Relaxed structures: Pnma SrHfO3(001) on I-42d CuInS2(110)

2 cells of SrHfO3(001) on 2 of CuInS2(110), with [010] along [1-10]; the film is strained by −3.9% and −4.6% in the plane and +3.0% along its normal. The learned potential PET-MAD placed the film on the substrate, for up to three pairs of terminations. DFT then relaxed up to 6 Å on each side of the interface, with the rest of the substrate held and the rest of the film rigid, and the same atoms of each slab alone.

The interface (24 Cu, 28 Hf, 24 In, 84 O, 48 S and 28 Sr atoms), relaxed in r2SCAN+rVV10:
236
Lattice="4.4591 6.3681 0 -9.0945 6.3681 0 0 0 57.6" pbc="T T F"
S 1.046 3.769 7.281
S -1.272 10.137 7.281
S -1.075 0.843 7.405
S -3.393 7.211 7.405
In -5.427 5.997 8.013
In 1.35 5.997 8.013
Cu -0.854 2.984 8.081
Cu -3.172 9.352 8.081
Cu -4.719 3.312 9.263
Cu 2.058 3.312 9.263
S -2.435 3.916 9.35
S -4.753 10.284 9.35
In -9.027 6.399 9.43
In -2.251 6.399 9.43
S -6.765 7.344 9.57
S 0.012 7.344 9.57
S -5.639 4.064 11.255
S 1.138 4.064 11.255
In -1.183 3.179 11.365
Cu -5.688 6.367 11.365
Cu 1.089 6.367 11.365
In -3.501 9.547 11.365
S -3.504 7.072 11.49
S 3.273 7.072 11.49
S -6.908 7.072 13.201
S -0.131 7.072 13.201
Cu 0 0 13.314
In -4.547 3.184 13.314
In 2.229 3.184 13.314
Cu -2.318 6.368 13.314
S -2.231 4.072 13.427
S -4.549 10.441 13.427
S -1.072 0.888 15.145
S -3.39 7.256 15.145
Cu -1.159 3.184 15.258
In -5.706 6.368 15.258
In 1.071 6.368 15.258
Cu -3.477 9.552 15.258
S 1.028 3.888 15.37
S -1.29 10.256 15.37
S -2.36 3.888 17.088
S -4.678 10.256 17.088
In 0 0 17.201
Cu -4.547 3.184 17.201
Cu 2.23 3.184 17.201
In -2.318 6.368 17.201
S -6.778 7.256 17.314
S -0.001 7.257 17.314
S -5.619 4.072 19.032
S 1.157 4.073 19.032
In -1.159 3.184 19.145
Cu -5.706 6.368 19.145
Cu 1.071 6.368 19.145
In -3.477 9.552 19.145
S -3.519 7.072 19.258
S 3.257 7.072 19.258
S -6.908 7.072 20.975
S -0.131 7.072 20.975
Cu 0 0 21.088
In -4.547 3.184 21.088
In 2.23 3.184 21.088
Cu -2.318 6.368 21.088
S -2.231 4.072 21.201
S -4.549 10.441 21.201
S -1.072 0.888 22.919
S -3.39 7.256 22.919
Cu -1.159 3.184 23.032
In -5.706 6.368 23.032
In 1.071 6.368 23.032
Cu -3.477 9.552 23.032
S 1.028 3.888 23.145
S -1.29 10.256 23.145
S -2.398 3.868 24.82
S -4.704 10.228 24.832
In -4.611 12.695 24.946
Cu 2.215 3.168 24.985
In -2.294 6.343 24.956
Cu -0.119 9.548 24.999
S -6.781 7.26 25.093
S 0.007 7.268 25.094
In -1.121 3.168 26.816
S -5.665 4.114 26.784
S 1.145 4.113 26.774
In -3.469 9.52 26.864
Cu -5.822 6.39 27.012
Cu 1.031 6.393 26.981
S -3.564 7.038 27.01
S 3.286 7.042 27.041
Cu -1.877 6.142 28.186
Cu -8.564 6.11 28.282
S -2.264 4.024 28.819
S -0.04 7.139 28.853
S -6.764 7.241 28.906
S -4.636 10.357 28.861
In 1.867 3.391 29.04
In -0.356 9.69 28.988
Sr 2.62 7.595 30.125
O -4.694 5.125 30.258
Sr -4.185 7.635 30.32
O -2.037 9.003 30.271
O 0.267 2.688 30.374
O 2.025 5.108 30.362
O -4.413 12.549 31.09
O 0.726 8.976 31.154
O -2.171 6.24 31.468
O -6.131 9.023 31.515
Sr -2.242 11.047 31.541
Hf -3.311 4.543 31.612
Sr -0.004 4.728 31.641
Hf -7.783 7.807 31.592
Hf -0.955 7.892 31.576
Hf -5.558 10.982 31.628
O -2.01 3.823 33.02
O -6.74 6.67 32.986
O 0.167 6.922 33.004
O -4.123 10.395 32.991
O -4.481 4.93 33.117
O -1.719 8.852 33.108
O 0.294 1.943 33.187
O 2.715 5.406 33.196
O -4.136 7.62 33.964
O 0.415 4.436 34.074
Hf -0.884 2.994 34.52
Hf -5.434 6.19 34.495
Sr -2.092 6.191 34.48
Hf 1.316 6.152 34.522
Hf -3.224 9.325 34.491
Sr -6.645 9.376 34.508
Sr -4.311 12.494 34.517
Sr 0.24 9.299 34.56
O 2.414 7.779 34.949
O -2.104 10.944 35.013
O -1.911 4.119 35.891
O -0.083 6.728 35.893
O -6.46 7.309 35.869
O -4.63 9.907 35.871
O 0.335 2.518 36.133
O 2.195 5.16 36.126
O -4.212 5.702 36.133
O -2.352 8.344 36.126
O 0.133 9.377 36.975
O -4.414 12.562 36.975
Hf -3.146 4.555 37.48
Sr 0.169 4.607 37.473
Hf -7.693 7.739 37.48
Hf -0.916 7.74 37.48
Sr 2.546 7.687 37.487
Sr -4.378 7.791 37.473
Hf -5.464 10.924 37.48
Sr -2.001 10.871 37.487
O -1.971 6.104 37.982
O -6.518 9.288 37.982
O -2.082 3.409 38.828
O -6.629 6.593 38.828
O 0.518 7.137 38.836
O -4.03 10.321 38.836
O 0.193 1.819 39.099
O -4.354 5.003 39.099
O 2.791 5.543 39.092
O -1.757 8.726 39.092
O 0.302 4.512 39.945
O -4.245 7.696 39.945
Hf -0.873 2.963 40.449
Hf -5.42 6.148 40.449
Hf 1.357 6.147 40.449
Hf -3.19 9.331 40.449
Sr 0.271 9.279 40.44
Sr -4.276 12.463 40.44
Sr -2.104 6.2 40.454
Sr -6.652 9.384 40.454
O 2.41 7.783 40.951
O -2.138 10.967 40.951
O -1.938 4.109 41.796
O -0.077 6.753 41.802
O -6.485 7.293 41.796
O -4.624 9.938 41.802
O 0.335 2.518 42.07
O 2.195 5.16 42.063
O -4.212 5.702 42.07
O -2.352 8.344 42.063
O 0.133 9.377 42.912
O -4.414 12.562 42.912
Hf -3.146 4.555 43.417
Sr 0.169 4.607 43.41
Hf -7.693 7.739 43.417
Hf -0.916 7.74 43.416
Sr 2.546 7.687 43.424
Sr -4.378 7.791 43.41
Hf -5.464 10.924 43.416
Sr -2.001 10.871 43.424
O -1.971 6.104 43.919
O -6.518 9.288 43.919
O -2.082 3.409 44.765
O -6.629 6.593 44.765
O 0.518 7.137 44.773
O -4.03 10.321 44.773
O 0.193 1.819 45.036
O -4.354 5.003 45.036
O 2.791 5.543 45.029
O -1.757 8.726 45.029
O 0.291 4.521 45.914
O -4.256 7.705 45.914
Hf -0.855 2.935 46.399
Hf -5.402 6.12 46.399
Hf 1.389 6.14 46.4
Sr -2.107 6.202 46.352
Hf -3.158 9.324 46.4
Sr 0.253 9.292 46.444
Sr -6.654 9.386 46.352
Sr -4.295 12.476 46.444
O 2.287 7.868 46.915
O -2.26 11.052 46.915
O -1.963 4.147 47.679
O -0.127 6.76 47.686
O -6.51 7.332 47.679
O -4.674 9.944 47.686
O 0.317 2.348 47.969
O 2.35 5.24 47.965
O -4.23 5.532 47.969
O -2.197 8.424 47.965
Hf -2.906 4.477 49.376
Sr 0.342 4.491 49.403
Hf -0.756 7.544 49.379
Hf -7.453 7.661 49.376
Sr -4.205 7.675 49.403
Sr 2.596 7.66 49.381
Hf -5.303 10.729 49.379
Sr -1.951 10.844 49.381
O 0.055 9.435 49.452
O -4.492 12.619 49.452
O -2.275 6.322 49.96
O -6.822 9.506 49.96
O -1.596 3.439 50.331
O -6.143 6.623 50.331
O 0.67 6.672 50.334
O -3.877 9.856 50.334

The strained slab of Pnma SrHfO3(001) alone (28 Hf, 84 O and 28 Sr atoms), relaxed in r2SCAN+rVV10:
140
Lattice="4.4591 6.3681 0 -9.0945 6.3681 0 0 0 33.6" pbc="T T F"
O -0.149 2.484 6.923
O 2.054 5.631 6.923
O -4.696 5.668 6.923
O -2.493 8.816 6.923
O 0.454 9.153 7.298
O -4.094 12.337 7.299
O -1.908 6.061 7.811
O -6.455 9.245 7.811
Hf -3.388 4.633 7.872
Sr 0.115 4.644 7.852
Hf -7.935 7.817 7.872
Sr -4.432 7.828 7.852
Sr 2.376 7.806 7.881
Hf -1.072 7.94 7.871
Sr -2.171 10.99 7.881
Hf -5.619 11.124 7.871
O -2.071 3.609 9.303
O -6.618 6.793 9.303
O 0.339 7.053 9.304
O -4.208 10.237 9.305
O 0.181 1.762 9.553
O -4.367 4.946 9.553
O 2.846 5.571 9.551
O -1.701 8.755 9.551
O 0.45 4.41 10.309
O -4.097 7.594 10.309
Sr -2.067 6.174 10.793
Sr -6.615 9.358 10.793
Hf -0.875 2.989 10.857
Hf 1.332 6.141 10.857
Hf -5.423 6.173 10.857
Hf -3.215 9.325 10.857
Sr 0.283 9.272 10.892
Sr -4.265 12.456 10.892
O 2.404 7.786 11.33
O -2.143 10.971 11.33
O -1.89 4.13 12.223
O -0.082 6.7 12.229
O -6.437 7.314 12.223
O -4.629 9.884 12.229
O 0.345 2.51 12.48
O 2.205 5.151 12.474
O -4.202 5.694 12.48
O -2.342 8.335 12.474
O 0.143 9.369 13.322
O -4.404 12.553 13.322
Hf -3.136 4.547 13.827
Sr 0.179 4.599 13.821
Hf -7.683 7.731 13.827
Hf -0.906 7.731 13.827
Sr 2.556 7.679 13.834
Sr -4.368 7.783 13.821
Hf -5.454 10.915 13.827
Sr -1.991 10.863 13.834
O -1.961 6.095 14.329
O -6.508 9.28 14.329
O -2.072 3.401 15.176
O -6.619 6.585 15.176
O 0.528 7.129 15.183
O -4.02 10.313 15.183
O 0.203 1.811 15.446
O -4.344 4.995 15.446
O 2.801 5.534 15.44
O -1.747 8.718 15.44
O 0.312 4.504 16.292
O -4.235 7.688 16.292
Hf -0.863 2.955 16.796
Hf -5.41 6.139 16.796
Hf 1.367 6.139 16.796
Sr -2.094 6.192 16.802
Hf -3.18 9.323 16.796
Sr 0.281 9.271 16.787
Sr -6.642 9.376 16.802
Sr -4.266 12.455 16.787
O 2.42 7.774 17.299
O -2.128 10.958 17.299
O -1.928 4.1 18.143
O -0.067 6.745 18.15
O -6.475 7.284 18.143
O -4.614 9.929 18.15
O 0.345 2.51 18.417
O 2.205 5.151 18.41
O -4.202 5.694 18.417
O -2.342 8.335 18.41
O 0.143 9.369 19.259
O -4.404 12.553 19.259
Hf -3.136 4.547 19.764
Sr 0.179 4.599 19.758
Hf -7.683 7.731 19.764
Hf -0.906 7.731 19.764
Sr 2.556 7.679 19.771
Sr -4.368 7.783 19.758
Hf -5.454 10.915 19.764
Sr -1.991 10.863 19.771
O -1.961 6.095 20.266
O -6.508 9.28 20.266
O -2.072 3.401 21.113
O -6.619 6.585 21.113
O 0.528 7.129 21.12
O -4.02 10.313 21.12
O 0.203 1.811 21.383
O -4.344 4.995 21.383
O 2.801 5.534 21.377
O -1.747 8.718 21.377
O 0.301 4.513 22.262
O -4.246 7.697 22.262
Hf -0.845 2.927 22.747
Hf -5.392 6.111 22.747
Hf 1.399 6.132 22.748
Sr -2.097 6.194 22.7
Hf -3.148 9.316 22.748
Sr -6.644 9.378 22.7
Sr 0.263 9.283 22.792
Sr -4.285 12.467 22.792
O 2.297 7.86 23.262
O -2.25 11.044 23.262
O -1.953 4.139 24.026
O -0.117 6.751 24.033
O -6.5 7.323 24.026
O -4.664 9.935 24.033
O 0.327 2.34 24.317
O 2.361 5.232 24.312
O -4.22 5.524 24.317
O -2.187 8.416 24.312
Hf -2.896 4.469 25.723
Hf -0.746 7.536 25.726
Hf -7.443 7.653 25.723
Sr 2.606 7.651 25.729
Hf -5.293 10.72 25.726
Sr -1.941 10.835 25.729
Sr 0.352 4.483 25.75
Sr -4.195 7.667 25.75
O 0.065 9.427 25.799
O -4.482 12.611 25.799
O -2.265 6.314 26.307
O -6.812 9.498 26.307
O -1.586 3.431 26.679
O -6.133 6.615 26.679
O 0.68 6.663 26.681
O -3.867 9.848 26.681

The interface (24 Cu, 28 Hf, 24 In, 84 O, 48 S and 28 Sr atoms), relaxed in r2SCAN+rVV10:
236
Lattice="4.4591 6.3681 0 -9.0945 6.3681 0 0 0 56" pbc="T T F"
S 1.046 3.769 6.546
S -1.272 10.137 6.546
S -1.075 0.843 6.67
S -3.393 7.211 6.67
Cu -0.854 2.984 7.347
In -5.427 5.997 7.279
In 1.35 5.997 7.279
Cu -3.172 9.352 7.347
Cu -4.719 3.312 8.528
Cu 2.058 3.312 8.528
S -2.435 3.916 8.616
S -4.753 10.284 8.616
In -9.027 6.399 8.696
In -2.251 6.399 8.696
S -6.765 7.344 8.836
S 0.012 7.344 8.836
S -5.639 4.064 10.521
S 1.138 4.064 10.521
In -1.183 3.179 10.63
Cu -5.688 6.367 10.63
Cu 1.089 6.367 10.63
In -3.501 9.547 10.63
S -3.504 7.072 10.755
S 3.273 7.072 10.755
S -6.908 7.072 12.467
S -0.131 7.072 12.467
Cu 0 0 12.58
In -4.547 3.184 12.58
In 2.229 3.184 12.58
Cu -2.318 6.368 12.58
S -2.231 4.072 12.693
S -4.549 10.441 12.693
S -1.072 0.888 14.411
S -3.39 7.256 14.411
Cu -1.159 3.184 14.523
In -5.706 6.368 14.523
In 1.071 6.368 14.523
Cu -3.477 9.552 14.523
S 1.028 3.888 14.636
S -1.29 10.256 14.636
S -2.36 3.888 16.354
S -4.678 10.256 16.354
In 0 0 16.467
Cu -4.547 3.184 16.467
Cu 2.23 3.184 16.467
In -2.318 6.368 16.467
S -6.778 7.256 16.58
S -0.001 7.257 16.58
S -5.619 4.072 18.298
S 1.157 4.073 18.298
In -1.159 3.184 18.41
Cu -5.706 6.368 18.41
Cu 1.071 6.368 18.41
In -3.477 9.552 18.41
S -3.519 7.072 18.523
S 3.257 7.072 18.523
S -6.908 7.072 20.241
S -0.131 7.072 20.241
Cu 0 0 20.354
In -4.547 3.184 20.354
In 2.23 3.184 20.354
Cu -2.318 6.368 20.354
S -2.231 4.072 20.467
S -4.549 10.441 20.467
S -1.072 0.888 22.185
S -3.39 7.256 22.185
Cu -1.159 3.184 22.297
In -5.706 6.368 22.297
In 1.071 6.368 22.297
Cu -3.477 9.552 22.297
S 1.028 3.888 22.41
S -1.29 10.256 22.41
S -4.825 10.355 24.02
In -2.28 6.128 24.135
Cu -4.348 3.297 24.17
Cu -6.927 9.423 24.205
In -0.041 0.121 24.282
S -2.143 3.727 24.342
S -0.066 7.331 24.272
S -6.759 7.18 24.399
In -3.275 9.456 25.663
S 1.072 4.079 25.928
Cu 1.151 6.355 25.89
S -5.537 4.054 26.009
S -3.583 7.074 26.101
Cu -5.841 6.332 26.389
S 3.227 7.149 26.395
In -1.02 3.244 27.125
Cu -8.585 6.076 27.335
Cu -1.906 6.383 27.37
In -6.419 9.94 27.678
In -0.399 8.93 27.934
S -3.987 10.288 27.934
S 0.206 6.496 28.04
S -7.038 7.564 27.989
S -3.026 4.46 28.071
O -0.756 2.927 29.293
O 2.68 4.613 29.509
O -1.69 8.293 29.547
O -5.406 5.747 29.729
Sr 3.076 7.021 29.98
O 0.87 8.709 30.096
Sr -3.524 6.989 30.435
Hf -2.25 3.722 30.543
Hf -6.755 6.875 30.513
O -3.99 12.163 30.513
Hf -0.251 7.137 30.659
O -5.514 8.468 30.721
Hf -4.803 10.345 30.66
Sr 0.926 3.797 30.801
O -1.313 5.469 30.893
Sr -1.216 10.198 30.949
O 1.309 6.422 31.765
O -1.433 2.642 31.973
O -3.34 9.713 31.996
O -3.557 4.417 32.126
O -7.91 7.967 32.139
O -6.117 6.017 32.276
O -0.987 7.934 32.324
O -5.781 10.829 32.314
O -3.573 7.071 32.98
O 0.63 4.117 33.168
Hf -0.109 2.283 33.538
Sr -5.854 8.57 33.458
Sr -3.661 11.836 33.524
Hf -4.676 5.491 33.586
Sr -1.393 5.507 33.563
Hf 2.043 5.472 33.558
Sr 1.032 8.649 33.593
Hf -2.496 8.652 33.597
O 3.274 7.003 33.971
O -1.282 10.201 33.995
O -1.262 3.351 34.938
O 0.683 6.188 34.907
O -3.888 9.273 34.93
O -5.685 6.591 35.012
O 1.058 1.849 35.18
O 2.904 4.5 35.186
O -3.49 5.033 35.18
O -1.644 7.684 35.186
O 0.848 8.712 36.028
O -3.699 11.896 36.028
Hf -2.431 3.89 36.533
Sr 0.884 3.942 36.527
Sr 3.262 7.023 36.541
Hf -6.978 7.074 36.533
Sr -3.664 7.126 36.527
Hf -0.201 7.074 36.533
Sr -1.285 10.207 36.541
Hf -4.748 10.258 36.533
O -1.254 5.441 37.036
O -5.802 8.625 37.036
O -1.374 2.749 37.89
O -5.922 5.933 37.89
O 1.24 6.467 37.882
O -3.307 9.651 37.882
O -3.646 4.342 38.146
O -8.193 7.526 38.146
O -1.035 8.056 38.153
O -5.583 11.241 38.153
O 1.019 3.849 38.998
O -3.528 7.033 38.998
Hf -0.157 2.298 39.503
Hf -4.704 5.482 39.503
Sr -1.39 5.533 39.508
Hf 2.072 5.483 39.503
Sr 0.987 8.616 39.494
Sr -5.938 8.717 39.508
Hf -2.475 8.667 39.503
Sr -3.56 11.8 39.494
O 3.125 7.118 40.005
O -1.422 10.302 40.005
O 0.632 6.092 40.849
O -3.916 9.276 40.849
O -1.217 3.438 40.856
O -5.764 6.622 40.856
O 1.058 1.849 41.117
O 2.904 4.5 41.123
O -3.49 5.033 41.117
O -1.644 7.684 41.123
O 0.848 8.712 41.965
O -3.699 11.896 41.965
Hf -2.431 3.89 42.47
Sr 0.884 3.942 42.464
Sr 3.262 7.023 42.477
Hf -6.978 7.074 42.47
Sr -3.664 7.126 42.464
Hf -0.201 7.074 42.47
Sr -1.285 10.207 42.477
Hf -4.748 10.258 42.47
O -1.254 5.441 42.972
O -5.802 8.625 42.972
O -1.374 2.749 43.827
O -5.922 5.933 43.827
O 1.24 6.467 43.819
O -3.307 9.651 43.819
O -3.646 4.342 44.083
O -8.193 7.526 44.083
O -1.035 8.056 44.089
O -5.583 11.241 44.089
O 0.956 3.895 44.922
O -3.592 7.079 44.922
Hf -0.174 2.317 45.445
Hf -4.722 5.501 45.445
Sr -1.358 5.477 45.4
Sr -5.905 8.662 45.4
Hf 2.106 5.449 45.453
Hf -2.442 8.633 45.453
Sr 0.97 8.636 45.493
Sr -3.577 11.82 45.493
O 3.156 7.096 45.924
O -1.391 10.28 45.924
O 0.597 6.191 46.672
O -3.951 9.375 46.672
O -3.295 4.945 46.811
O -7.843 8.129 46.811
O -1.148 3.311 46.98
O -5.695 6.495 46.98
O 2.92 4.529 47.117
O -1.628 7.713 47.117
O 0.884 8.679 48.29
O -3.663 11.863 48.29
Hf -2.625 4.098 48.432
Hf -0.062 6.889 48.383
Sr 3.176 7.061 48.377
Hf -7.173 7.282 48.432
Hf -4.609 10.073 48.383
Sr -1.371 10.245 48.377
Sr 0.901 3.892 48.564
Sr -3.646 7.076 48.564
O -1.291 5.446 49.027
O -5.838 8.63 49.027
O 1.372 6.07 49.409
O -3.175 9.254 49.409
O 0.499 1.727 49.474
O -4.049 4.911 49.474

The strained slab of Pnma SrHfO3(001) alone (28 Hf, 84 O and 28 Sr atoms), relaxed in r2SCAN+rVV10:
140
Lattice="4.4591 6.3681 0 -9.0945 6.3681 0 0 0 33.6" pbc="T T F"
O -0.822 2.88 6.848
O -5.37 6.064 6.848
O 2.774 4.892 6.885
O -1.773 8.076 6.885
O 0.896 8.697 7.27
O -3.651 11.881 7.27
Sr 3.233 7.071 7.742
Sr -1.314 10.255 7.742
Hf -2.248 3.691 7.872
Sr 0.97 3.903 7.929
Hf -6.795 6.875 7.872
Sr -3.578 7.087 7.929
Hf -0.342 7.26 7.902
Hf -4.89 10.444 7.902
O -1.304 5.479 8.018
O -5.852 8.663 8.018
O 1.209 6.439 9.191
O -3.338 9.623 9.191
O 0.815 1.284 9.31
O -3.732 4.468 9.31
O -1.565 2.869 9.506
O -6.113 6.053 9.506
O -1.002 7.986 9.6
O -5.549 11.17 9.6
O 1.009 3.858 10.373
O -3.539 7.042 10.373
Sr -1.374 5.511 10.805
Hf 2.044 5.511 10.849
Sr -5.921 8.695 10.805
Hf -2.503 8.695 10.849
Hf -0.141 2.284 10.861
Hf -4.689 5.468 10.861
Sr 0.947 8.659 10.895
Sr -3.601 11.843 10.895
O 3.188 7.074 11.368
O -1.359 10.258 11.368
O 0.627 6.101 12.187
O -3.92 9.285 12.187
O -1.172 3.443 12.25
O -5.719 6.627 12.25
O 1.065 1.847 12.469
O 2.911 4.498 12.475
O -3.482 5.031 12.469
O -1.636 7.682 12.475
O 0.855 8.71 13.318
O -3.692 11.894 13.318
Hf -2.424 3.888 13.822
Sr 0.891 3.94 13.816
Sr 3.269 7.021 13.83
Hf -6.971 7.072 13.822
Sr -3.656 7.124 13.816
Hf -0.194 7.072 13.822
Sr -1.278 10.205 13.83
Hf -4.741 10.256 13.822
O -1.247 5.439 14.325
O -5.794 8.623 14.325
O -1.367 2.747 15.179
O -5.914 5.931 15.179
O 1.247 6.465 15.171
O -3.3 9.649 15.171
O -3.638 4.34 15.435
O -8.186 7.524 15.435
O -1.028 8.055 15.441
O -5.575 11.239 15.441
O 1.026 3.847 16.287
O -3.521 7.031 16.287
Hf -0.15 2.296 16.792
Hf -4.697 5.481 16.792
Sr -1.383 5.531 16.797
Hf 2.079 5.481 16.792
Sr 0.995 8.614 16.782
Sr -5.93 8.715 16.797
Hf -2.468 8.665 16.792
Sr -3.552 11.798 16.782
O 3.132 7.116 17.294
O -1.415 10.3 17.294
O -1.21 3.436 18.145
O 0.639 6.09 18.138
O -5.757 6.62 18.145
O -3.908 9.274 18.138
O 1.065 1.847 18.406
O 2.911 4.498 18.412
O -3.482 5.031 18.406
O -1.636 7.682 18.412
O 0.855 8.71 19.254
O -3.692 11.894 19.254
Hf -2.424 3.888 19.759
Sr 0.891 3.94 19.753
Sr 3.269 7.021 19.767
Hf -6.971 7.072 19.759
Sr -3.656 7.124 19.753
Hf -0.194 7.072 19.759
Sr -1.278 10.205 19.767
Hf -4.741 10.256 19.759
O -1.247 5.439 20.261
O -5.794 8.623 20.261
O -1.367 2.747 21.116
O -5.914 5.931 21.116
O 1.247 6.465 21.108
O -3.3 9.649 21.108
O -3.638 4.34 21.372
O -8.186 7.524 21.372
O -1.028 8.055 21.378
O -5.575 11.239 21.378
O 0.963 3.893 22.211
O -3.585 7.077 22.211
Hf -0.167 2.315 22.734
Hf 2.113 5.447 22.742
Hf -4.714 5.499 22.734
Sr -1.351 5.475 22.689
Hf -2.434 8.631 22.742
Sr -5.898 8.659 22.689
Sr 0.977 8.634 22.782
Sr -3.57 11.818 22.782
O 3.163 7.094 23.212
O -1.384 10.278 23.212
O 0.604 6.189 23.961
O -3.943 9.373 23.961
O -3.288 4.943 24.1
O -7.835 8.127 24.1
O -1.14 3.309 24.269
O -5.687 6.493 24.269
O 2.927 4.527 24.405
O -1.621 7.711 24.405
O 0.891 8.677 25.579
O -3.656 11.861 25.579
Hf -2.618 4.096 25.721
Hf -0.055 6.887 25.672
Sr 3.183 7.059 25.666
Hf -7.165 7.28 25.721
Hf -4.602 10.071 25.672
Sr -1.364 10.243 25.666
Sr 0.909 3.89 25.853
Sr -3.638 7.074 25.853
O -1.283 5.444 26.316
O -5.831 8.628 26.316
O 1.379 6.068 26.698
O -3.168 9.252 26.698
O 0.506 1.725 26.763
O -4.042 4.909 26.763
